Relaxed surfaces of Mo3O16Mn2BeAl4Mg (P3m1)

Miller indices refer to the conventional cell with roughly a = 5.7 Å, c = 9.6 Å. A slab's termination, or an adsorbate's site, needn't be the most stable one. Unless it was free, the lattice is the bulk crystal's, which may come from another functional.

A (0001) slab (8 Al, 2 Be, 2 Mg, 4 Mn, 6 Mo and 32 O atoms, net moment 0.4 μB), relaxed in r2SCAN with the first 28 atoms held:
54
Lattice="5.7002 0 0 -2.8501 4.9365 0 0 0 33.2182" pbc="T T F"
Mg 0 0 11.794
O 2.85 1.646 12.895
O 0 1.656 12.934
O -1.416 4.108 12.934
O 1.416 4.108 12.934
Mo -1.259 2.564 14.094
Mo 1.259 2.564 14.094
Mo 0 4.744 14.094
O 1.524 0.88 15.209
O 4.176 0.88 15.209
O 2.85 3.177 15.209
O 0 3.291 15.563
Mn 0 0 16.22
Mn 2.85 1.646 16.998
Be 0 3.291 17.196
O -1.258 2.564 17.916
O 1.258 2.564 17.916
O 0 4.744 17.916
O 0 0 18.201
Al 0 1.683 19.113
Al -1.393 4.095 19.113
Al 1.393 4.095 19.113
O 0 3.291 20.005
O 1.385 0.8 20.162
O 4.315 0.8 20.162
O 2.85 3.337 20.162
Al 2.85 1.646 20.742
Mg 0 0 21.502
Mn 2.85 1.646 7.474
Be 0 3.291 7.599
O -1.255 2.567 8.09
O 1.255 2.567 8.09
O 0 4.74 8.09
O 0 0 8.497
Al 0 1.623 9.366
Al -1.445 4.125 9.366
Al 1.445 4.125 9.366
O 0 3.291 10.153
O 1.406 0.812 10.422
O 4.294 0.812 10.422
O 2.85 3.313 10.422
Al 2.85 1.646 11.079
O 2.85 1.646 22.58
O 0 1.656 22.618
O -1.416 4.108 22.618
O 1.416 4.108 22.618
Mo -1.253 2.568 23.788
Mo 1.253 2.568 23.788
Mo 0 4.738 23.788
O 1.514 0.874 24.86
O 4.186 0.874 24.86
O 2.85 3.188 24.86
O 0 3.291 25.229
Mn 0 0 25.615

A (11-20) slab (16 Al, 4 Be, 4 Mg, 8 Mn, 12 Mo and 64 O atoms), relaxed in r2SCAN with the first 42 atoms held:
108
Lattice="9.7083 0 0 0 9.873 0 0 0 26.1785" pbc="T T F"
O 3.808 0.192 11.664
Mo 9.695 0.192 11.664
O 1.455 1.646 11.664
Be 3.089 1.646 11.664
O 5.897 1.646 11.664
Al 5.006 3.254 11.664
O 8.535 3.28 11.664
Mn 2.112 4.937 11.664
O 4.093 4.937 11.664
Mg 7.395 4.937 11.664
O 6.055 6.536 11.664
O 1.101 6.696 11.664
Mn 2.891 8.228 11.664
Al 6.634 8.228 11.664
O 8.495 8.228 11.664
O 3.808 2.372 12.923
Mo 9.695 2.372 12.923
O 6.055 4.137 13.049
O 1.101 8.993 12.99
Al 5.006 0.841 13.057
O 8.535 0.828 13.08
Al 5.006 5.778 13.121
O 8.535 5.765 13.098
O 6.055 9.073 13.129
O 1.101 4.057 13.188
O 3.808 7.309 13.256
Mo 9.695 7.309 13.256
Mn 2.112 0 14.514
O 4.093 0 14.514
Mg 7.395 0 14.514
O 6.055 1.599 14.514
O 1.101 1.76 14.514
Mn 2.891 3.291 14.514
Al 6.634 3.291 14.514
O 8.495 3.291 14.514
O 3.808 5.129 14.514
Mo 9.695 5.129 14.514
O 1.455 6.582 14.514
Be 3.089 6.582 14.514
O 5.897 6.582 14.514
Al 5.006 8.19 14.514
O 8.535 8.217 14.514
O 9.217 5.742 7.134
O 1.234 8.818 7.136
O 6.019 4.249 7.443
O 3.957 7.089 7.546
Mo 0.118 7.534 7.639
Al 5.066 5.635 7.74
Mn 2.099 0.081 8.63
O 8.465 8.347 8.603
Be 3.051 6.448 8.739
Al 6.632 3.324 8.799
O 3.721 4.974 8.833
O 1.43 6.566 8.778
O 6.173 1.62 8.909
O 1.265 1.881 8.9
Mn 2.748 3.237 8.949
Mo 9.551 5.175 8.941
O 4.039 9.725 8.882
Mg 7.329 0.077 8.995
O 8.472 3.447 8.958
O 5.897 6.627 8.963
Al 4.765 8.095 8.978
O 1.102 4.172 10.049
O 8.331 5.874 10.145
O 3.693 7.148 10.109
Mo 9.699 7.362 10.08
O 8.58 0.838 10.205
Al 4.991 0.869 10.178
O 6.035 9.026 10.176
Mo 9.707 2.37 10.347
O 6.023 4.152 10.315
Al 5.017 5.753 10.315
O 1.108 9.035 10.301
O 3.805 2.381 10.403
O 3.805 7.317 15.776
Mo 9.707 7.306 15.831
Al 5.017 0.816 15.863
O 1.108 4.099 15.878
O 6.023 9.089 15.863
O 8.331 0.938 16.034
O 6.035 4.089 16.002
Al 4.991 5.806 16
O 8.58 5.775 15.974
O 3.693 2.212 16.07
Mo 9.699 2.426 16.098
O 1.102 9.109 16.129
Mo 9.551 0.239 17.238
O 5.897 1.691 17.215
Al 4.765 3.158 17.2
Mg 7.329 5.014 17.183
Mn 2.748 8.174 17.23
O 8.472 8.384 17.221
O 3.721 0.038 17.346
O 4.039 4.789 17.296
O 6.173 6.557 17.27
O 1.265 6.818 17.279
Be 3.051 1.512 17.44
O 1.43 1.629 17.401
Al 6.632 8.261 17.38
Mn 2.099 5.018 17.548
O 8.465 3.41 17.576
Al 5.066 0.699 18.438
Mo 0.118 2.597 18.539
O 3.957 2.153 18.632
O 6.019 9.185 18.735
O 9.217 0.806 19.045
O 1.234 3.881 19.042

A (0001) slab (8 Al, 2 Be, 2 Mg, 4 Mn, 6 Mo and 32 O atoms, net moment 0.6 μB), relaxed in r2SCAN with the first 28 atoms held:
54
Lattice="5.7002 0 0 -2.8501 4.9365 0 0 0 33.2359" pbc="T T F"
Mn 0 0 11.716
Mn 2.85 1.646 12.494
Be 0 3.291 12.692
O -1.258 2.564 13.411
O 1.258 2.564 13.411
O 0 4.744 13.411
O 0 0 13.697
Al 0 1.683 14.609
Al -1.393 4.095 14.609
Al 1.393 4.095 14.609
O 0 3.291 15.5
O 1.385 0.8 15.658
O 4.315 0.8 15.658
O 2.85 3.337 15.658
Al 2.85 1.646 16.238
Mg 0 0 16.998
O 2.85 1.646 18.099
O 0 1.656 18.138
O -1.416 4.108 18.138
O 1.416 4.108 18.138
Mo -1.259 2.564 19.299
Mo 1.259 2.564 19.299
Mo 0 4.744 19.299
O 1.524 0.88 20.413
O 4.176 0.88 20.413
O 2.85 3.177 20.413
O 0 3.291 20.767
Mn 0 0 21.424
Mg 0 0 7.685
O 0 1.739 8.3
O -1.344 4.067 8.3
O 1.344 4.067 8.3
O 2.85 1.646 8.562
Mo -1.27 2.558 9.579
Mo 1.27 2.558 9.579
Mo 0 4.758 9.579
O 1.495 0.863 10.679
O 4.205 0.863 10.679
O 2.85 3.211 10.679
O 0 3.291 11.05
Mn 2.85 1.646 22.186
Be 0 3.291 22.407
O -1.275 2.555 23.079
O 1.275 2.555 23.079
O 0 4.763 23.079
O 0 0 23.368
Al 0 1.646 24.363
Al -1.424 4.113 24.363
Al 1.424 4.113 24.363
O 0 3.291 25.172
O 1.394 0.805 25.277
O 4.306 0.805 25.277
O 2.85 3.326 25.277
Al 2.85 1.646 25.467

A (01-11) slab (12 Al, 3 Be, 3 Mg, 6 Mn, 9 Mo and 48 O atoms, net moment 2 μB), relaxed in r2SCAN with the first 38 atoms held:
81
Lattice="5.7002 0 0 -2.8501 10.8913 0 0 0 28.692" pbc="T T F"
O 2.85 5.886 11.69
O 0 5.719 11.991
Al -1.393 7.081 12.027
Al 1.393 7.081 12.027
O 2.85 8.359 12.227
O 1.326 2.82 12.262
O 4.374 2.82 12.262
O 0 8.24 12.34
O 0 0.41 12.629
O 2.85 0.441 12.601
Mn 2.85 4.12 12.588
Al 2.85 9.643 13.472
Be 0 5.736 13.613
Mo 0 2.313 13.723
O -1.258 6.707 13.934
O 1.258 6.707 13.934
Al 0 8.174 14.177
O 0 4.28 14.353
O -1.385 9.509 14.489
O 1.385 9.509 14.489
Mg 2.85 0.175 14.594
O 2.85 4.017 14.615
O 1.416 1.567 14.816
O 4.284 1.567 14.816
Mn 2.85 6.306 15.169
Mo 1.259 3.301 15.666
Mo 4.441 3.301 15.666
O 0 8.124 16.091
O 2.85 7.956 16.392
Al -1.457 9.318 16.427
Al 1.457 9.318 16.427
O 0 10.597 16.627
O 1.524 5.058 16.663
O 4.176 5.058 16.663
O 2.85 10.477 16.74
O 2.85 2.648 17.029
O 0 2.678 17.002
Mn 0 6.358 16.989
O 0 3.614 7.406
O 1.483 0.418 7.676
O 4.217 0.418 7.676
O 2.85 3.498 7.669
Al 1.411 4.689 7.879
Al 4.289 4.689 7.879
Mn 0 1.758 7.999
O 0 5.943 8.009
O 2.85 5.914 8.014
O 0 8.867 8.216
Mo 0 10.632 8.527
Al 0 7.304 9.093
Be 2.85 3.307 9.247
O 1.614 4.358 9.722
O 4.087 4.358 9.722
O 2.85 1.729 9.772
Al 2.85 5.907 9.834
O -1.489 7.293 10.105
O 1.489 7.293 10.105
O 0 1.809 10.172
Mg 2.85 8.927 10.237
O -1.354 10.344 10.173
O 1.354 10.344 10.173
Mn 0 3.938 10.846
Mo 1.59 1.015 11.231
Mo 4.111 1.015 11.231
Al 2.85 1.001 17.916
Be 2.85 7.946 18.042
Mo 2.85 4.544 18.168
O -1.647 8.994 18.401
O 1.647 8.994 18.401
Al 2.85 10.577 18.462
O 2.85 6.542 18.806
O 1.349 0.808 18.856
O 4.351 0.808 18.856
Mg 0 2.337 18.963
O 0 6.637 19.251
Mn 0 8.707 19.29
O 1.441 3.663 19.393
O 4.26 3.663 19.393
Mo 1.45 5.448 19.977
Mo 4.25 5.448 19.977
O 2.85 5.58 21.304

A (01-12) slab (12 Al, 3 Be, 3 Mg, 6 Mn, 9 Mo and 48 O atoms, net moment 4 μB), relaxed in r2SCAN with the first 29 atoms held:
81
Lattice="5.7002 0 0 0 13.8465 0 0 0 24.9278" pbc="T T F"
O 0 11.843 10.716
O 2.85 11.823 10.751
Mo 2.85 0.128 11.184
O 2.85 2.193 11.156
Mn 0 4.373 11.286
O 2.85 8.905 11.305
O 0 2.027 11.489
Al 1.393 7.629 11.522
Al 4.307 7.629 11.522
O 0 8.828 11.45
O 2.85 6.39 11.582
O 0 6.327 11.921
Al 2.85 10.518 12.078
O 1.434 13.614 12.457
O 4.266 13.614 12.457
Mo 1.591 1.682 12.713
Mo 4.109 1.682 12.713
Mg 0 12.224 12.69
Mn 2.85 5.001 12.995
O 1.326 3.664 13.099
O 4.374 3.664 13.099
O 1.385 10.715 13.084
O 4.315 10.715 13.084
Al 0 9.35 13.213
O 1.258 7.881 13.449
O 4.442 7.881 13.449
Be 0 6.859 13.452
O 0 1.496 14.212
O 2.85 1.516 14.177
O 0 8.051 7.228
Mo 0 9.882 7.522
O 0 12.07 7.659
O 2.85 5.195 7.948
O 0 5.306 7.951
O 2.85 12.596 8.044
Mn 2.85 0.742 8.131
O 0 2.899 8.065
Al 1.38 4.107 8.217
Al 4.321 4.107 8.217
O 2.85 2.747 8.403
Al 0 6.937 8.586
O 1.533 10.157 8.647
O 4.167 10.157 8.647
Mo 1.263 12.031 9.232
Mo 4.437 12.031 9.232
Mg 2.85 8.791 9.283
Mn 0 1.542 9.517
O 1.486 0.211 9.643
O 4.215 0.211 9.643
O 1.49 7.203 9.582
O 4.21 7.203 9.582
Al 2.85 5.848 9.757
Be 2.85 3.308 10.032
O 1.617 4.347 10.022
O 4.083 4.347 10.022
O 0 5.718 14.571
Mo 0 3.652 14.716
O 2.85 12.234 14.722
O 0 12.419 14.71
O 2.85 5.763 14.866
Mn 2.85 7.794 14.926
Al 1.401 11.159 14.947
Al 4.299 11.159 14.947
O 0 9.895 15.004
O 2.85 9.619 15.371
Al 0 0.134 15.618
O 1.454 3.386 15.976
O 4.246 3.386 15.976
Mg 2.85 1.815 16.141
Mo 1.22 5.385 16.165
Mo 4.481 5.385 16.165
O 1.543 0.317 16.426
O 4.157 0.317 16.426
O 1.462 7.279 16.418
O 4.238 7.279 16.418
Al 2.85 12.874 16.421
Mn 0 8.594 16.463
Be 2.85 10.496 16.74
O 1.616 11.366 16.775
O 4.085 11.366 16.775
O 0 5.188 17.62

A (10-10) slab (24 Al, 6 Be, 6 Mg, 12 Mn, 18 Mo and 96 O atoms, net moment 0.2 μB), relaxed in r2SCAN with the first 62 atoms held:
162
Lattice="11.258 0 0 5.4857 9.831 0 0 0 29.4698" pbc="T T F"
O 11.436 1.872 12.227
O 10.093 4.159 12.227
O 8.55 6.787 12.227
O 7.207 9.074 12.227
O 5.922 1.871 12.307
O 4.52 4.26 12.307
O 14.294 6.787 12.307
O 12.892 9.176 12.307
Mn 1.821 1.069 13.106
O 3.53 2.073 13.106
Mg 6.377 3.744 13.106
Mn 10.193 5.985 13.106
O 11.902 6.988 13.106
Mg 14.749 8.66 13.106
Mo 9.803 2.451 13.298
O 13.099 4.386 13.299
Mo 6.917 7.367 13.298
O 10.212 9.301 13.299
O 9.52 0.643 13.934
Al 5.054 1.278 13.948
O 8.086 3.085 13.934
Al 3.579 3.791 13.948
O 6.634 5.558 13.934
Al 13.426 6.193 13.948
O 5.2 8 13.934
Al 11.951 8.707 13.948
O 5.221 3.066 14.706
O 13.593 7.981 14.706
O 6.528 0.528 14.752
O 11.07 3.194 14.752
Be 12.478 4.022 14.752
O 3.642 5.443 14.752
O 8.183 8.11 14.752
Be 9.592 8.937 14.752
O 0.949 0.557 14.866
O 9.321 5.473 14.866
O 4.089 0.555 15.479
Mo 10.441 1.366 15.479
O 2.478 3.3 15.479
Mo 9.166 3.536 15.479
O 12.461 5.471 15.479
Mo 7.555 6.281 15.479
O 10.85 8.216 15.479
Mo 6.28 8.452 15.479
Al 5.76 0.077 16.36
Mn 2.493 1.464 16.397
O 8.803 1.864 16.387
Al 5.721 3.359 16.397
O 7.326 4.301 16.397
Al 2.874 4.992 16.36
Mn 10.865 6.379 16.397
O 5.917 6.779 16.387
Al 14.093 8.274 16.397
O 15.698 9.217 16.397
O 11.536 1.701 17.163
O 5.963 1.802 17.243
O 4.479 4.329 17.243
O 9.993 4.33 17.163
O 8.65 6.616 17.163
O 14.335 6.718 17.243
O 7.107 9.245 17.163
O 12.851 9.244 17.243
O 11.545 1.744 7.258
O 10.035 4.315 7.258
O 8.659 6.66 7.258
O 7.149 9.231 7.258
Mn 11.709 3.57 7.907
Mn 8.823 8.485 7.907
Mo 0.325 0.19 8.165
O 13.443 4.588 8.231
Mo 8.696 5.106 8.165
O 10.557 9.503 8.231
O 3.313 1.946 8.438
O 11.685 6.861 8.438
Mg 8.024 1.406 8.679
Mg 5.138 6.322 8.679
O 9.677 0.596 8.812
O 8.121 3.245 8.812
O 6.791 5.511 8.812
O 5.235 8.16 8.812
Al 4.857 1.223 9.153
Al 3.435 3.646 9.154
Al 13.229 6.138 9.153
Al 11.806 8.561 9.154
O 6.672 0.612 9.796
O 1.305 0.766 9.796
O 5.066 2.974 9.792
O 3.786 5.528 9.796
O 9.677 5.682 9.796
O 13.438 7.89 9.792
Be 2.654 1.559 9.86
O 10.812 3.043 9.887
Be 11.026 6.474 9.86
O 7.926 7.958 9.887
Mo 10.63 1.08 10.469
Mo 9.009 3.841 10.47
Mo 7.744 5.995 10.469
Mo 6.123 8.757 10.47
O 3.896 0.832 10.651
O 2.625 2.997 10.651
O 12.268 5.747 10.651
O 10.997 7.912 10.651
O 8.749 1.832 11.398
O 7.362 4.323 11.381
O 5.863 6.748 11.398
O 15.734 9.238 11.381
Al 7.18 0.911 11.515
Al 4.319 2.536 11.465
Mn 12.199 3.858 11.502
Al 4.294 5.826 11.515
Al 12.691 7.451 11.465
Mn 9.313 8.773 11.502
Mg 7.78 1.279 18.02
O 13.347 4.477 17.986
Mg 4.893 6.195 18.02
O 10.461 9.392 17.986
Mo 11.261 0.022 18.227
Mn 11.603 3.566 18.24
Mo 8.375 4.937 18.227
Mn 8.717 8.481 18.24
O 3.236 1.946 18.261
O 11.608 6.862 18.261
Al 3.626 3.7 18.814
Al 11.998 8.615 18.814
O 9.446 0.56 18.881
Al 4.98 1.272 18.852
O 7.993 3.083 18.884
O 6.56 5.476 18.881
Al 13.352 6.187 18.852
O 5.107 7.999 18.884
O 6.618 0.559 19.599
O 5.13 2.971 19.58
O 3.732 5.474 19.599
O 13.502 7.887 19.58
O 1.197 0.753 19.76
Be 2.687 1.482 19.782
O 9.569 5.669 19.76
Be 11.059 6.398 19.782
O 10.804 3.031 20.145
O 7.918 7.946 20.145
O 3.856 0.514 20.17
O 12.228 5.429 20.17
Mo 10.473 1.101 20.332
Mo 8.957 3.742 20.333
Mo 7.587 6.017 20.332
Mo 6.07 8.658 20.333
O 2.802 2.861 20.613
O 11.174 7.776 20.613
O 8.716 1.873 21.179
O 5.829 6.788 21.179
Al 7.161 1.028 21.298
Al 4.596 2.885 21.264
Al 4.275 5.943 21.298
Al 12.968 7.8 21.264
O 7.684 4.526 21.54
Mn 13.347 4.54 21.507
O 16.056 9.441 21.54
Mn 10.461 9.455 21.507
O 5.656 1.675 21.967
O 14.027 6.591 21.967
O 4.319 4.394 22.077
O 12.69 9.309 22.077
